Crystal record: LiBaInSb2 (I-4m2)

The starting structure is a guess, made by putting other elements into another crystal's structure, and relaxing or resizing it with learned potentials.

How was it computed?
We optimised the atoms and lattice with plane-wave r2SCAN in VASP, keeping the symmetry. We then ran the hybrid HSE06 (VASP) on the result. For comparison we relaxed it with PBEsol (Quantum ESPRESSO) and the machine-learned potential MACE-MPA-0.

Computing times, on virtual CPUs of a shared Intel Xeon server
Method | k-points | One run
r2SCAN (VASP) | 8×8×8 | not given
r2SCAN (GPAW) | 8×8×8 | 9.3 min on 8 CPUs
PBEsol (Quantum ESPRESSO) | 8×8×8 | not given
LAK (VASP) | 8×8×8 | not given
B3PW91 (VASP) | 5×5×5 | not given
HSE06 (VASP) | 5×5×5 | not given
MACE-MPA-0 | n/a | under 1 s on 1 CPU
One run is the wall time to compute the 5-atom cell from scratch, at fixed geometry with those k-points, plus any analysis of its bands, orbitals and charges, which differs between methods.

Spin-orbit coupling is left out of the properties listed below, though the crystal holds Sb.

Where are the atoms?
The crystal is tetragonal (I-4m2). Its primitive cell in extended XYZ format, in Å:
5
Lattice="0 -4.5228 0 -4.5228 0 0 2.2614 -2.2614 -7.4081" pbc="T T T"
Li 0 0 0
In -2.261 -2.261 0
Sb -2.261 -4.523 -5.603
Sb -2.261 -4.523 -1.806
Ba 0 -2.261 -3.704

What is known of its stability?
At 0 K, r2SCAN finds no imaginary vibration at the zone centre, though MACE-MPA-0 finds a vibration that is very soft or unstable.

What does the calculation predict?
Property | Method and value
Band gap (eV) | r2SCAN gives 0.37, HSE06 gives 0.49, PBEsol gives 0.00
Formation energy (eV/atom) | r2SCAN gives −0.837, PBEsol gives −0.674, MACE-MPA-0 gives −0.649
Volume per atom (Å³) | r2SCAN gives 30.31, PBEsol gives 29.08, MACE-MPA-0 gives 31.02
Bulk modulus (GPa) | PBEsol gives 38, MACE-MPA-0 gives 27
Harmonic-mean electron mass (m_e) | r2SCAN gives 0.226
Harmonic-mean hole mass (m_e) | r2SCAN gives 0.09

In r2SCAN the gap is indirect; the valence edge is mainly Sb p. The hybrid B3PW91 in the program VASP disagrees on the band gap, giving 0.78 eV.